Relaxed structures from a DFT study of HfBr4 adsorbed on bare α-MoO3(010)

They can include metastable forms and reference structures, such as a clean host or a free molecule. Learned potentials proposed many of the starting structures, and made any amorphous part.

A slab (Br4HfMo18O54), relaxed in r2SCAN+rVV10 with the first 27 atoms held:
77
Lattice="11.0355 0 0 0 11.7096 0 0 0 27" pbc="T T F"
O 2.753 3.767 5
O 6.432 3.767 5
O 10.111 3.767 5
O 2.753 7.671 5
O 6.432 7.671 5
O 10.111 7.671 5
O 2.753 11.574 5
O 6.432 11.574 5
O 10.111 11.574 5
Mo 2.754 3.602 6.657
Mo 6.432 3.602 6.657
Mo 10.111 3.602 6.657
Mo 2.754 7.505 6.657
Mo 6.432 7.505 6.657
Mo 10.111 7.505 6.657
Mo 2.754 11.409 6.657
Mo 6.432 11.409 6.657
Mo 10.111 11.409 6.657
O 2.754 1.868 6.876
O 6.432 1.868 6.876
O 10.111 1.868 6.876
O 2.754 5.771 6.876
O 6.432 5.771 6.876
O 10.111 5.771 6.876
O 2.754 9.674 6.876
O 6.432 9.674 6.876
O 10.111 9.674 6.876
O 0.915 0.004 7.189
O 4.592 0.004 7.191
O 8.273 0.003 7.191
O 0.915 3.904 7.244
O 4.585 3.892 7.185
O 8.28 3.892 7.184
O 0.915 7.791 7.191
O 4.592 7.807 7.185
O 8.272 7.806 7.185
O 6.432 0.003 9
O 6.432 3.903 8.991
O 2.745 7.795 9.025
O 6.432 7.791 9.02
O 10.119 7.794 9.024
O 2.763 11.707 9.03
O 10.102 11.707 9.029
O 2.75 3.892 9.065
O 10.115 3.892 9.065
O 4.581 5.935 9.277
O 8.283 5.935 9.277
O 0.914 9.843 9.267
O 4.595 9.825 9.323
O 8.27 9.825 9.322
O 0.914 2.01 9.363
O 4.597 2.038 9.402
O 8.268 2.038 9.402
O 0.914 5.904 9.439
Mo 0.914 0.272 9.563
Mo 4.599 0.291 9.565
Mo 8.265 0.291 9.565
Mo 0.915 4.168 9.575
Mo 4.608 4.21 9.567
Mo 8.257 4.21 9.566
Mo 0.914 8.12 9.556
Mo 4.593 8.093 9.554
Mo 8.272 8.093 9.553
O 0.914 0.058 11.213
O 4.647 0.061 11.212
O 8.219 0.061 11.211
O 4.713 4.144 11.224
O 8.151 4.144 11.224
O 4.593 7.921 11.21
O 8.271 7.921 11.21
O 0.914 8.039 11.217
O 0.915 3.927 11.261
Br 2.978 2.194 12.911
Br 9.886 2.197 12.913
Hf 0.916 3.406 13.557
Br 0.917 5.885 13.632
Br 0.918 2.942 15.968

A slab (Br4HfMo18O54), relaxed in r2SCAN+rVV10 with the first 27 atoms held:
77
Lattice="11.0355 0 0 0 11.7096 0 0 0 27" pbc="T T F"
O 2.753 3.767 5
O 6.432 3.767 5
O 10.111 3.767 5
O 2.753 7.671 5
O 6.432 7.671 5
O 10.111 7.671 5
O 2.753 11.574 5
O 6.432 11.574 5
O 10.111 11.574 5
Mo 2.754 3.602 6.657
Mo 6.432 3.602 6.657
Mo 10.111 3.602 6.657
Mo 2.754 7.505 6.657
Mo 6.432 7.505 6.657
Mo 10.111 7.505 6.657
Mo 2.754 11.409 6.657
Mo 6.432 11.409 6.657
Mo 10.111 11.409 6.657
O 2.754 1.868 6.876
O 6.432 1.868 6.876
O 10.111 1.868 6.876
O 2.754 5.771 6.876
O 6.432 5.771 6.876
O 10.111 5.771 6.876
O 2.754 9.674 6.876
O 6.432 9.674 6.876
O 10.111 9.674 6.876
O 0.913 0.004 7.244
O 0.915 3.888 7.192
O 4.59 3.9 7.188
O 8.271 3.904 7.185
O 0.917 7.809 7.188
O 4.592 7.809 7.196
O 8.273 7.807 7.185
O 4.586 11.699 7.181
O 8.281 11.701 7.188
O 2.74 3.89 9.043
O 6.432 3.889 9.024
O 10.113 3.893 9.013
O 2.762 7.8 9.042
O 6.441 7.807 9.002
O 10.102 7.805 9.015
O 2.755 11.699 9.04
O 6.426 11.708 8.992
O 10.119 11.701 9.08
O 4.584 2.03 9.304
O 8.282 2.029 9.29
O 0.915 5.943 9.265
O 4.594 5.916 9.31
O 8.27 5.927 9.34
O 0.913 2.002 9.442
O 0.917 9.818 9.351
O 4.595 9.835 9.405
O 8.271 9.848 9.372
Mo 0.922 0.267 9.566
Mo 4.604 0.3 9.571
Mo 8.254 0.302 9.567
Mo 0.903 4.221 9.557
Mo 4.589 4.187 9.563
Mo 8.268 4.193 9.556
Mo 0.913 8.081 9.562
Mo 4.606 8.089 9.562
Mo 8.274 8.105 9.566
O 4.678 0.205 11.229
O 8.132 0.214 11.222
O 4.604 4.04 11.221
O 8.276 4.011 11.211
O 0.849 4.148 11.217
O 4.676 7.845 11.206
O 0.874 7.878 11.213
O 8.258 7.914 11.218
O 0.988 0.018 11.252
Br 3.009 9.762 12.956
Br 10.023 10.417 13.163
Br 2.021 2.031 13.273
Hf 1.254 11.383 13.541
Br 1.29 11.275 15.994
